Relaxed structures: C2/m Zn2V2O7(110) on P63/mmc Al5C3N(0001)

3 cells of Zn2V2O7(110) on 8 of Al5C3N(0001), with [1-12] along [11-20]; the film is strained by +2.2% and −4.6% in the plane and +2.1% along its normal. The learned potential PET-MAD placed the film on the substrate, for up to three pairs of terminations. DFT then relaxed up to 6 Å on each side of the interface, with the rest of the substrate held and the rest of the film rigid, and the same atoms of each slab alone.

The strained slab of C2/m Zn2V2O7(110) alone (84 O, 24 V and 24 Zn atoms), relaxed in r2SCAN+rVV10:
132
Lattice="-6.6445 0 0 3.3223 -11.5086 0 0 0 33.6" pbc="T T F"
O -3.611 -8.294 7.022
O -0.715 -8.29 6.971
O -0.733 -0.074 7.035
O -4.039 -4.858 7.064
O -0.342 -4.764 7.125
O -3.613 -0.095 7.12
O -5.439 -2.488 7.242
Zn -5.508 -0.583 7.476
Zn 1.159 -8.308 7.625
Zn -2.191 -4.961 7.617
V 1.165 -4.108 7.58
V 1.174 -11.483 7.937
V -2.146 -8.171 7.854
O -2.146 -6.688 8.73
O 1.186 -9.964 8.819
O 1 -6.85 8.902
O -2.097 -9.534 9.003
O -2.075 -1.292 9.117
O -5.411 -4.148 9.435
O -2.315 -4.049 9.396
O -5.637 -0.643 9.492
V 1.159 -5.819 10.171
V -2.193 -10.639 10.343
V -2.173 -2.611 10.262
Zn -2.217 -5.955 10.6
Zn -5.513 -2.372 10.612
Zn 1.119 -9.916 10.799
O -4.1 -6.271 11.007
O -0.728 -10.431 11.127
O -0.296 -5.926 11.137
O -0.738 -2.609 11.127
O -3.567 -9.963 11.22
O -3.607 -2.232 11.2
O 0.962 -8.318 12.045
O -2.357 -4.453 12.093
O -5.683 -0.616 12.069
O -1.953 -7.74 12.204
O -5.286 -3.941 12.214
O -1.958 -0.098 12.203
Zn -3.753 -8.383 12.663
Zn -0.431 -4.547 12.663
Zn -3.753 -0.711 12.663
V -0.427 -7.743 12.952
V -3.75 -3.906 12.952
V -0.428 -0.07 12.952
O -3.531 -10.164 13.88
O -0.209 -6.328 13.88
O -3.531 -2.492 13.88
O -0.49 -8.96 14.211
O -3.812 -5.123 14.211
O -0.49 -1.287 14.211
O -4.103 -7.754 14.533
O -0.781 -3.918 14.533
O -4.103 -0.082 14.533
V -0.56 -10.177 15.463
V -3.882 -6.341 15.463
V -0.56 -2.504 15.463
Zn -3.882 -9.532 15.748
Zn -0.56 -5.696 15.748
Zn -3.882 -1.859 15.748
O 0.936 -10.065 16.225
O -2.386 -6.228 16.225
O -5.708 -2.392 16.225
O -1.953 -9.615 16.384
O 1.369 -5.779 16.384
O -1.953 -1.943 16.384
O -4.033 -7.964 17.167
O -0.71 -4.128 17.167
O -4.033 -0.292 17.167
O 3.049 -11.355 17.328
O -0.273 -7.519 17.328
O -3.595 -3.683 17.328
Zn -2.103 -8.037 17.798
Zn -5.425 -4.201 17.798
Zn -2.103 -0.365 17.798
V -2.1 -11.233 18.087
V 1.223 -7.397 18.087
V -2.1 -3.56 18.087
O -1.881 -9.818 19.014
O 1.441 -5.982 19.014
O -1.881 -2.146 19.014
O 1.16 -8.613 19.345
O -2.162 -4.777 19.345
O -5.484 -0.941 19.345
O 0.869 -11.244 19.668
O -2.453 -7.408 19.668
O 0.869 -3.572 19.668
V 1.09 -9.831 20.598
V -2.232 -5.994 20.598
V -5.555 -2.158 20.598
Zn -2.232 -9.186 20.883
Zn 1.09 -5.349 20.883
Zn -2.232 -1.513 20.883
O 2.586 -9.719 21.359
O -0.736 -5.882 21.359
O -4.058 -2.046 21.359
O -0.307 -9.302 21.508
O -3.63 -5.466 21.508
O -0.307 -1.629 21.508
O 0.965 -11.484 22.348
O -2.357 -7.648 22.348
O 0.965 -3.811 22.348
O -2.009 -10.984 22.436
O 1.313 -7.148 22.436
O -2.009 -3.311 22.436
Zn -0.466 -7.717 23.015
Zn -3.788 -3.881 23.015
Zn -0.466 -0.044 23.015
V -0.492 -10.924 23.178
V -3.814 -7.087 23.178
V -0.492 -3.251 23.178
O -0.288 -9.512 24.094
O -3.61 -5.676 24.094
O -0.288 -1.84 24.094
O -3.963 -8.286 24.425
O -0.641 -4.45 24.425
O -3.963 -0.613 24.425
O 2.709 -10.968 25.021
O -0.613 -7.131 25.021
O -3.935 -3.295 25.021
V -3.899 -9.418 25.765
V -0.577 -5.581 25.765
V -3.899 -1.745 25.765
Zn -0.537 -8.905 25.98
Zn -3.859 -5.069 25.98
Zn -0.537 -1.233 25.98
O -2.393 -9.192 26.521
O 0.929 -5.355 26.521
O -2.393 -1.519 26.521
O 1.301 -9.169 26.624
O -2.021 -5.333 26.624
O -5.343 -1.497 26.624

The interface (80 Al, 48 C, 16 N, 84 O, 24 V and 24 Zn atoms), relaxed in r2SCAN+rVV10:
276
Lattice="-6.6445 0 0 3.3223 -11.5086 0 0 0 53.76" pbc="T T F"
Al -1.662 -8.633 6.578
Al 1.661 -8.633 6.578
Al -3.323 -5.755 6.578
Al -0.001 -5.755 6.578
Al -4.984 -2.878 6.578
Al -1.662 -2.878 6.578
Al -3.323 -0.001 6.578
Al -0.001 -0.001 6.578
C -3.323 -9.591 6.821
C 0 -9.591 6.821
C -1.662 -6.714 6.821
C 1.661 -6.714 6.821
C -3.323 -3.837 6.821
C 0 -3.837 6.821
C -4.984 -0.96 6.821
C -1.662 -0.96 6.821
Al -3.319 -9.593 8.763
Al 0.004 -9.593 8.763
Al -1.658 -6.716 8.763
Al 1.665 -6.716 8.763
Al -3.319 -3.839 8.763
Al 0.003 -3.839 8.763
Al -4.98 -0.961 8.763
Al -1.658 -0.961 8.763
C -1.66 -8.633 9.769
C 1.662 -8.633 9.769
C -3.321 -5.756 9.769
C 0.001 -5.756 9.769
C -4.983 -2.879 9.769
C -1.66 -2.879 9.769
C -3.321 -0.002 9.769
C 0.001 -0.002 9.769
Al -1.661 -10.551 10.754
Al 1.662 -10.551 10.754
Al -3.322 -7.674 10.754
Al 0 -7.674 10.754
Al -4.983 -4.797 10.754
Al -1.661 -4.797 10.754
Al -3.322 -1.919 10.754
Al 0 -1.919 10.754
C -1.661 -10.55 12.668
C 1.661 -10.55 12.668
C -3.322 -7.672 12.668
C 0 -7.672 12.668
C -4.983 -4.795 12.668
C -1.661 -4.795 12.668
C -3.322 -1.918 12.668
C 0 -1.918 12.668
Al -1.661 -8.632 12.96
Al 1.661 -8.632 12.96
Al -3.322 -5.754 12.96
Al 0 -5.754 12.96
Al -4.983 -2.877 12.96
Al -1.661 -2.877 12.96
Al -3.322 0 12.96
Al 0 0 12.96
Al -1.661 -10.55 14.95
Al 1.661 -10.55 14.95
N -1.661 -8.632 14.95
N 1.661 -8.632 14.95
Al -3.322 -7.672 14.95
Al 0 -7.672 14.95
N -3.322 -5.754 14.95
N 0 -5.754 14.95
Al -4.983 -4.795 14.95
Al -1.661 -4.795 14.95
N -4.983 -2.877 14.95
N -1.661 -2.877 14.95
Al -3.322 -1.918 14.95
Al 0 -1.918 14.95
N -3.322 0 14.95
N 0 0 14.95
Al -1.661 -8.632 16.941
Al 1.661 -8.632 16.941
Al -3.322 -5.754 16.941
Al 0 -5.754 16.941
Al -4.983 -2.877 16.941
Al -1.661 -2.877 16.941
Al -3.322 0 16.941
Al 0 0 16.941
C -1.661 -10.55 17.232
C 1.661 -10.55 17.232
C -3.322 -7.672 17.232
C 0 -7.672 17.232
C -4.983 -4.795 17.232
C -1.661 -4.795 17.232
C -3.322 -1.918 17.232
C 0 -1.918 17.232
Al -1.661 -10.55 19.148
Al 1.661 -10.55 19.148
Al -3.322 -7.672 19.148
Al 0 -7.672 19.148
Al -4.983 -4.795 19.148
Al -1.661 -4.795 19.148
Al -3.322 -1.918 19.148
Al 0 -1.918 19.148
C -1.661 -8.632 20.14
C 1.661 -8.632 20.14
C -3.322 -5.754 20.14
C 0 -5.754 20.14
C -4.983 -2.877 20.14
C -1.661 -2.877 20.14
C -3.322 0 20.14
C 0 0 20.14
Al -3.336 -9.598 21.148
Al -0.018 -9.592 21.131
Al -1.645 -6.723 21.149
Al 0.01 -3.842 21.142
Al -4.975 -0.937 21.112
Al -1.656 -0.935 21.142
Al 1.661 -6.736 21.152
Al -3.321 -3.836 21.155
C -0.065 -9.587 23.036
C -4.95 -0.921 23.008
C -3.376 -9.601 23.065
C -1.632 -6.715 23.074
C 1.665 -6.747 23.079
C -3.309 -3.835 23.087
C 0.032 -3.84 23.066
C -1.637 -0.927 23.056
Al -4.987 -2.814 23.445
Al -1.617 -2.847 23.433
Al 0.019 -11.482 23.535
Al 1.589 -8.666 23.539
Al -1.723 -8.633 23.526
Al -3.316 -5.798 23.451
Al 0.025 -5.76 23.477
Al -6.598 -0.001 23.54
Al -3.3 -3.826 25.234
N -3.301 -5.726 25.428
N -4.938 -2.851 25.407
N -1.647 -2.892 25.385
N 0.051 -11.483 25.488
N 1.552 -8.659 25.496
N -1.785 -8.596 25.467
N 0.054 -5.728 25.521
Al 0.036 -3.778 25.519
N -6.577 -0.035 25.5
Al -1.665 -6.682 25.598
Al 1.713 -6.735 25.608
Al -1.616 -0.982 25.634
Al -3.421 -9.615 25.701
Al -0.141 -9.573 25.761
Al -4.886 -0.963 25.765
O 1.664 -6.519 27.477
O -1.465 -6.366 27.488
O 0.11 -3.881 27.526
O -1.552 -1.23 27.534
O -3.611 -9.615 27.609
O -0.553 -9.579 27.622
O -4.625 -1.181 27.651
V 0.109 -5.606 27.756
Zn 0.232 -1.994 28.169
Zn -3.245 -6.374 28.29
Zn 1.262 -9.677 28.432
V -2.102 -9.369 28.513
V -3.032 -1.188 28.457
O -2.5 -7.956 29.405
O -2.975 -2.631 29.398
O 0.61 -11.346 29.483
O 0.344 -5.778 29.549
O -2.275 -10.642 29.649
O 0.533 -8.567 29.826
O -3.171 -5.343 29.915
O 0.38 -1.738 30.056
V 0.531 -7.144 30.695
V -2.883 -3.857 30.707
V -6.054 -0.222 30.984
Zn -2.773 -7.11 31.26
O -1.329 -3.752 31.291
Zn 0.518 -3.316 31.35
Zn 0.52 -10.968 31.422
O 1.959 -7.154 31.566
O 2.529 -10.943 31.706
O -4.193 -3.267 31.719
O -0.855 -7.023 31.756
O -4.603 -0.047 31.855
O 0.409 -9.344 32.625
O -2.9 -5.391 32.614
O 0.363 -1.684 32.604
O -2.496 -1.168 32.734
O -2.548 -8.746 32.752
O 0.749 -4.866 32.787
Zn 2.318 -9.405 33.224
Zn -1.004 -5.569 33.224
Zn -4.327 -1.733 33.224
V -1.001 -8.765 33.514
V -4.323 -4.928 33.514
V -1.001 -1.092 33.514
O 2.54 -11.186 34.441
O -0.782 -7.35 34.441
O -4.104 -3.514 34.441
O -1.063 -9.982 34.772
O -4.386 -6.145 34.772
O -1.063 -2.309 34.772
O 1.968 -8.776 35.094
O -1.354 -4.94 35.094
O -4.677 -1.104 35.094
V -1.134 -11.199 36.024
V -4.456 -7.363 36.024
V -1.134 -3.526 36.024
Zn 2.189 -10.554 36.309
Zn -1.133 -6.718 36.309
Zn -4.456 -2.881 36.309
O 0.363 -11.087 36.786
O -2.96 -7.25 36.786
O 0.363 -3.414 36.786
O -2.526 -10.637 36.945
O 0.796 -6.801 36.945
O -2.526 -2.965 36.945
O 2.038 -8.986 37.728
O -1.284 -5.15 37.728
O -4.606 -1.314 37.728
O -0.846 -8.541 37.889
O -4.169 -4.705 37.889
O -0.847 -0.869 37.889
Zn -2.677 -9.059 38.359
Zn 0.646 -5.223 38.359
Zn -2.677 -1.387 38.359
V 0.649 -8.419 38.648
V -2.673 -4.582 38.648
V -5.995 -0.746 38.648
O -2.454 -10.84 39.575
O 0.868 -7.004 39.575
O -2.454 -3.168 39.575
O 0.587 -9.635 39.906
O -2.736 -5.799 39.906
O -6.058 -1.963 39.906
O -3.027 -8.43 40.229
O 0.296 -4.594 40.229
O -3.027 -0.757 40.229
V 0.516 -10.853 41.159
V -2.806 -7.016 41.159
V 0.516 -3.18 41.159
Zn -2.806 -10.208 41.444
Zn 0.517 -6.371 41.444
Zn -2.806 -2.535 41.444
O 2.013 -10.741 41.92
O -1.309 -6.904 41.92
O -4.632 -3.068 41.92
O -0.881 -10.324 42.069
O -4.203 -6.488 42.069
O -0.881 -2.652 42.069
O -2.931 -8.67 42.909
O 0.391 -4.833 42.909
O -2.931 -0.997 42.909
O 0.74 -8.17 42.997
O -2.583 -4.333 42.997
O -5.905 -0.497 42.997
Zn -1.039 -8.739 43.576
Zn -4.361 -4.903 43.576
Zn -1.039 -1.067 43.576
V 2.257 -8.109 43.739
V -1.065 -4.273 43.739
V -4.388 -0.437 43.739
O -0.861 -10.534 44.655
O -4.184 -6.698 44.655
O -0.861 -2.862 44.655
O 2.108 -9.308 44.987
O -1.214 -5.472 44.987
O -4.536 -1.635 44.987
O -1.186 -8.153 45.582
O -4.509 -4.317 45.582
O -1.186 -0.481 45.582
V 2.172 -10.44 46.326
V -1.151 -6.603 46.326
V -4.473 -2.767 46.326
Zn -1.11 -9.927 46.541
Zn -4.433 -6.091 46.541
Zn -1.11 -2.255 46.541
O -2.966 -10.214 47.082
O 0.356 -6.378 47.082
O -2.966 -2.541 47.082
O 0.728 -10.191 47.185
O -2.594 -6.355 47.185
O -5.917 -2.519 47.185
